Relaxed structures: P4/mmm FePd(001) on P213 PtAl(110)

9 cells of FePd(001) on 2 of PtAl(110), with [1-30] along [1-11]; the film is strained by +4.1% and −1.8% in the plane and −1.3% along its normal. The learned potential PET-MAD placed the film on the substrate, for up to three pairs of terminations. DFT then relaxed up to 6 Å on each side of the interface, with the rest of the substrate held and the rest of the film rigid, and the same atoms of each slab alone.

The interface (32 Al, 36 Fe, 36 Pd and 32 Pt atoms), relaxed in r2SCAN+rVV10:
136
Lattice="4.8691 6.886 0 -4.8691 6.886 0 0 0 40.32" pbc="T T F"
Al 0.176 1.624 6.503
Al 0.176 8.51 6.503
Al -2.002 6.818 6.823
Al 2.868 6.818 6.823
Pt 0.451 6.193 7.292
Pt 0.451 13.079 7.292
Al 1.899 4.099 7.424
Al 1.899 10.985 7.424
Pt -0.57 3.482 7.862
Pt -0.57 10.368 7.862
Pt -2.912 8.639 8.383
Pt 1.957 8.639 8.383
Al -0.487 1.108 9.128
Pt -1.967 5.826 9.135
Pt 2.903 5.826 9.135
Al -0.487 7.994 9.128
Al 0.438 5.159 9.737
Al 0.438 12.045 9.737
Al -1.949 3.44 10.132
Al -1.949 10.326 10.132
Pt 0.471 2.801 10.797
Al -2.914 7.542 10.813
Al 1.956 7.542 10.813
Pt 0.471 9.687 10.797
Pt -0.466 6.896 11.468
Pt 4.403 6.896 11.468
Pt -2.897 5.165 11.863
Pt 1.972 5.165 11.863
Al -0.458 4.516 12.517
Pt -1.972 9.262 12.517
Pt 2.897 9.262 12.517
Al -0.458 11.402 12.517
Al 0.458 1.722 13.165
Al 0.458 8.607 13.165
Al -1.976 6.886 13.59
Al 2.893 6.886 13.59
Al -2.891 4.092 14.235
Al 1.959 4.094 14.222
Pt -4.402 6.232 14.236
Pt 0.463 6.234 14.255
Pt -0.48 10.329 14.827
Pt -0.464 3.435 14.883
Pt -2.915 8.596 15.29
Pt 1.988 8.605 15.294
Al -0.49 7.935 15.936
Al -0.47 1.043 16.001
Pt -1.961 5.84 15.973
Pt 2.871 5.839 15.971
Al 0.492 12.125 16.621
Al 0.398 5.218 16.689
Al -2.036 10.424 16.91
Al -1.986 3.455 17.022
Pt 0.445 9.692 17.405
Pt 0.483 2.736 17.601
Al 2.022 7.436 17.713
Al -2.822 7.647 17.78
Pt 4.4 6.807 18.473
Pt -0.311 7.205 18.64
Pt -2.58 5.418 18.773
Pt 1.602 5.107 18.912
Pt -1.83 9.595 19.202
Al 0.079 11.277 19.222
Al -0.65 3.895 19.39
Pt 2.207 9.251 19.426
Fe 1.792 6.994 20.719
Fe -0.707 1.529 20.762
Fe -2.091 7.613 20.798
Fe 1.289 3.219 20.891
Fe -0.385 5.773 20.913
Fe -4.241 6.246 20.885
Fe 0.044 9.098 20.869
Fe 3.284 4.837 20.962
Fe -2.689 4.262 21.087
Pd -0.675 3.614 22.537
Pd 2.044 8.948 22.573
Pd 1.465 5.17 22.732
Pd 3.635 6.697 22.72
Pd -3.919 8.195 22.694
Pd -1.767 9.704 22.696
Pd -2.329 5.955 22.841
Pd -0.139 7.439 22.795
Pd 0.353 11.256 22.775
Fe -0.973 1.755 24.518
Fe 1.17 3.246 24.531
Fe -2.54 3.93 24.52
Fe 3.34 4.77 24.557
Fe -0.406 5.474 24.561
Fe -4.246 6.322 24.567
Fe 1.753 7.095 24.551
Fe -2.053 7.875 24.584
Fe 0.144 9.346 24.554
Pd 0.927 1.328 26.385
Pd -0.697 3.623 26.385
Pd 1.467 5.154 26.385
Pd -2.32 5.919 26.385
Pd 3.632 6.684 26.385
Pd -0.155 7.449 26.385
Pd 2.009 8.979 26.385
Pd -1.779 9.744 26.385
Pd 0.385 11.274 26.385
Fe -0.967 1.711 28.222
Fe 1.197 3.241 28.222
Fe -2.59 4.006 28.222
Fe 3.361 4.771 28.222
Fe -0.426 5.536 28.222
Fe -4.213 6.301 28.222
Fe 1.738 7.066 28.222
Fe -2.049 7.832 28.222
Fe 0.115 9.362 28.222
Pd 0.927 1.328 30.06
Pd -0.697 3.623 30.06
Pd 1.467 5.154 30.06
Pd -2.32 5.919 30.06
Pd 3.632 6.684 30.06
Pd -0.155 7.449 30.06
Pd 2.009 8.979 30.06
Pd -1.779 9.744 30.06
Pd 0.385 11.274 30.06
Fe -0.967 1.711 31.897
Fe 1.197 3.241 31.897
Fe -2.59 4.006 31.897
Fe 3.361 4.771 31.897
Fe -0.426 5.536 31.897
Fe -4.213 6.301 31.897
Fe 1.738 7.066 31.897
Fe -2.049 7.832 31.897
Fe 0.115 9.362 31.897
Pd 0.927 1.328 33.734
Pd -0.697 3.623 33.734
Pd 1.467 5.154 33.734
Pd -2.32 5.919 33.734
Pd 3.632 6.684 33.734
Pd -0.155 7.449 33.734
Pd 2.009 8.979 33.734
Pd -1.779 9.744 33.734
Pd 0.385 11.274 33.734

The strained slab of P4/mmm FePd(001) alone (36 Fe and 36 Pd atoms), relaxed in r2SCAN+rVV10:
72
Lattice="4.8691 6.886 0 -4.8691 6.886 0 0 0 25.92" pbc="T T F"
Fe -0.67 1.778 6.55
Fe 1.495 3.308 6.55
Fe -2.293 4.073 6.55
Fe -0.128 5.604 6.55
Fe -3.916 6.369 6.55
Fe 2.035 7.134 6.55
Fe -1.752 7.899 6.55
Fe 0.412 9.429 6.55
Fe -1.211 11.725 6.55
Pd -0.399 3.691 8.352
Pd 1.765 5.221 8.352
Pd -2.022 5.986 8.352
Pd 3.929 6.751 8.352
Pd 0.142 7.517 8.352
Pd -3.645 8.282 8.352
Pd 2.306 9.047 8.352
Pd -1.481 9.812 8.352
Pd 0.683 11.342 8.352
Fe -0.67 1.778 10.209
Fe 1.495 3.308 10.209
Fe -2.293 4.073 10.209
Fe -0.128 5.604 10.209
Fe -3.916 6.369 10.209
Fe 2.035 7.134 10.209
Fe -1.752 7.899 10.209
Fe 0.412 9.429 10.209
Fe -1.211 11.725 10.209
Pd -0.399 3.691 12.041
Pd 1.765 5.221 12.041
Pd -2.022 5.986 12.041
Pd 3.929 6.751 12.041
Pd 0.142 7.516 12.041
Pd -3.645 8.281 12.041
Pd 2.306 9.047 12.041
Pd -1.481 9.812 12.041
Pd 0.683 11.342 12.041
Fe -0.67 1.778 13.879
Fe 1.495 3.308 13.879
Fe -2.293 4.073 13.879
Fe -0.128 5.604 13.879
Fe -3.916 6.369 13.879
Fe 2.035 7.134 13.879
Fe -1.752 7.899 13.879
Fe 0.412 9.429 13.879
Fe -1.211 11.725 13.879
Pd -0.399 3.691 15.716
Pd 1.765 5.221 15.716
Pd -2.022 5.986 15.716
Pd 3.929 6.751 15.716
Pd 0.142 7.516 15.716
Pd -3.645 8.281 15.716
Pd 2.306 9.047 15.716
Pd -1.481 9.812 15.716
Pd 0.683 11.342 15.716
Fe -0.67 1.778 17.553
Fe 1.495 3.308 17.553
Fe -2.293 4.073 17.553
Fe -0.128 5.604 17.553
Fe -3.916 6.369 17.553
Fe 2.035 7.134 17.553
Fe -1.752 7.899 17.553
Fe 0.412 9.429 17.553
Fe -1.211 11.725 17.553
Pd -0.399 3.691 19.39
Pd 1.765 5.221 19.39
Pd -2.022 5.986 19.39
Pd 3.929 6.751 19.39
Pd 0.142 7.516 19.39
Pd -3.645 8.281 19.39
Pd 2.306 9.047 19.39
Pd -1.481 9.812 19.39
Pd 0.683 11.342 19.39

The interface (32 Al, 36 Fe, 36 Pd and 32 Pt atoms), relaxed in r2SCAN+rVV10:
136
Lattice="4.8691 6.886 0 -4.8691 6.886 0 0 0 40.96" pbc="T T F"
Al -1.896 6.801 6.799
Al 2.973 6.801 6.799
Al 1.927 4.067 7.347
Pt -4.327 6.176 7.324
Pt 0.542 6.176 7.324
Al 1.927 10.953 7.347
Pt -0.538 3.518 7.943
Pt -0.538 10.404 7.943
Pt -2.902 8.619 8.196
Pt 1.967 8.619 8.196
Al -0.438 1.143 8.853
Al -0.438 8.029 8.853
Pt -1.961 5.836 9.108
Pt 2.909 5.836 9.108
Al 0.453 5.156 9.661
Al 0.453 12.042 9.661
Al -1.966 3.401 10.033
Al -1.966 10.287 10.033
Pt 0.483 2.771 10.705
Al -2.913 7.553 10.68
Al 1.956 7.553 10.68
Pt 0.482 9.657 10.705
Pt -0.467 6.901 11.351
Pt 4.402 6.901 11.351
Pt -2.905 5.157 11.781
Pt 1.965 5.157 11.781
Al -0.458 4.516 12.41
Pt -1.972 9.262 12.41
Pt 2.897 9.262 12.41
Al -0.458 11.402 12.41
Al 0.458 1.722 13.058
Al 0.458 8.607 13.058
Al -1.976 6.886 13.483
Al 2.893 6.886 13.483
Al -2.893 4.091 14.132
Al 1.976 4.091 14.132
Pt -4.407 6.232 14.132
Pt 0.463 6.232 14.132
Pt -0.469 3.434 14.775
Pt -0.473 10.318 14.773
Pt -2.896 8.606 15.187
Pt 1.969 8.603 15.201
Al -0.475 1.068 15.842
Al -0.471 7.941 15.825
Pt -1.963 5.801 15.851
Pt 2.902 5.822 15.889
Al 0.502 5.145 16.498
Al 0.495 12.082 16.459
Al -1.998 3.434 16.912
Al -2.006 10.35 16.907
Pt 0.483 2.765 17.501
Pt 0.435 9.651 17.474
Al 1.951 7.514 17.622
Al -2.822 7.56 17.577
Pt -0.495 6.774 18.187
Pt 4.371 6.982 18.284
Pt -2.902 5.248 18.651
Pt 1.937 5.246 18.801
Al -0.437 11.515 18.936
Al -0.481 4.361 19.125
Pt 2.586 9.344 19.332
Pt -1.85 9.482 19.377
Al 0.79 1.593 19.788
Al 0.299 8.327 19.908
Fe -1.951 7.119 20.505
Fe 2.382 7.198 20.792
Fe -4.123 6.18 20.935
Fe 0.712 10.517 20.949
Fe 0.166 5.925 20.974
Fe 1.325 3.763 21.078
Fe -1.994 4.585 21.142
Fe 3.444 5.094 21.102
Fe -0.825 2.352 21.352
Pd 0.165 7.989 22.522
Pd -3.52 8.524 22.567
Pd 3.963 7.126 22.84
Pd -1.442 10.163 22.79
Pd 1.781 5.664 22.946
Pd -1.951 6.367 22.983
Pd 2.272 9.507 23.004
Pd -0.331 4.115 23.101
Pd 0.702 11.767 23.153
Fe -0.554 2.097 24.687
Fe 1.627 3.638 24.687
Fe 3.621 5.227 24.729
Fe -0.069 6.136 24.723
Fe -3.899 6.904 24.718
Fe 2.031 7.561 24.697
Fe -1.698 8.323 24.668
Fe 0.372 9.754 24.731
Fe -2.243 4.485 24.799
Pd 1.263 1.811 26.549
Pd -0.36 4.106 26.549
Pd 1.804 5.636 26.549
Pd -1.984 6.402 26.549
Pd 3.968 7.167 26.549
Pd 0.181 7.932 26.549
Pd 2.345 9.462 26.549
Pd -1.442 10.227 26.549
Pd 0.722 11.757 26.549
Fe -0.631 2.193 28.386
Fe 1.533 3.724 28.386
Fe -2.254 4.489 28.386
Fe 3.697 5.254 28.386
Fe -0.09 6.019 28.386
Fe -3.877 6.784 28.386
Fe 2.074 7.549 28.386
Fe -1.713 8.314 28.386
Fe 0.451 9.845 28.386
Pd 1.263 1.811 30.223
Pd -0.36 4.106 30.223
Pd 1.804 5.636 30.223
Pd -1.984 6.402 30.223
Pd 3.968 7.167 30.223
Pd 0.181 7.932 30.223
Pd 2.345 9.462 30.223
Pd -1.442 10.227 30.223
Pd 0.722 11.757 30.223
Fe -0.631 2.193 32.061
Fe 1.533 3.724 32.061
Fe -2.254 4.489 32.061
Fe 3.697 5.254 32.061
Fe -0.09 6.019 32.061
Fe -3.877 6.784 32.061
Fe 2.074 7.549 32.061
Fe -1.713 8.314 32.061
Fe 0.451 9.845 32.061
Pd 1.263 1.811 33.898
Pd -0.36 4.106 33.898
Pd 1.804 5.636 33.898
Pd -1.984 6.402 33.898
Pd 3.968 7.167 33.898
Pd 0.181 7.932 33.898
Pd 2.345 9.462 33.898
Pd -1.442 10.227 33.898
Pd 0.722 11.757 33.898
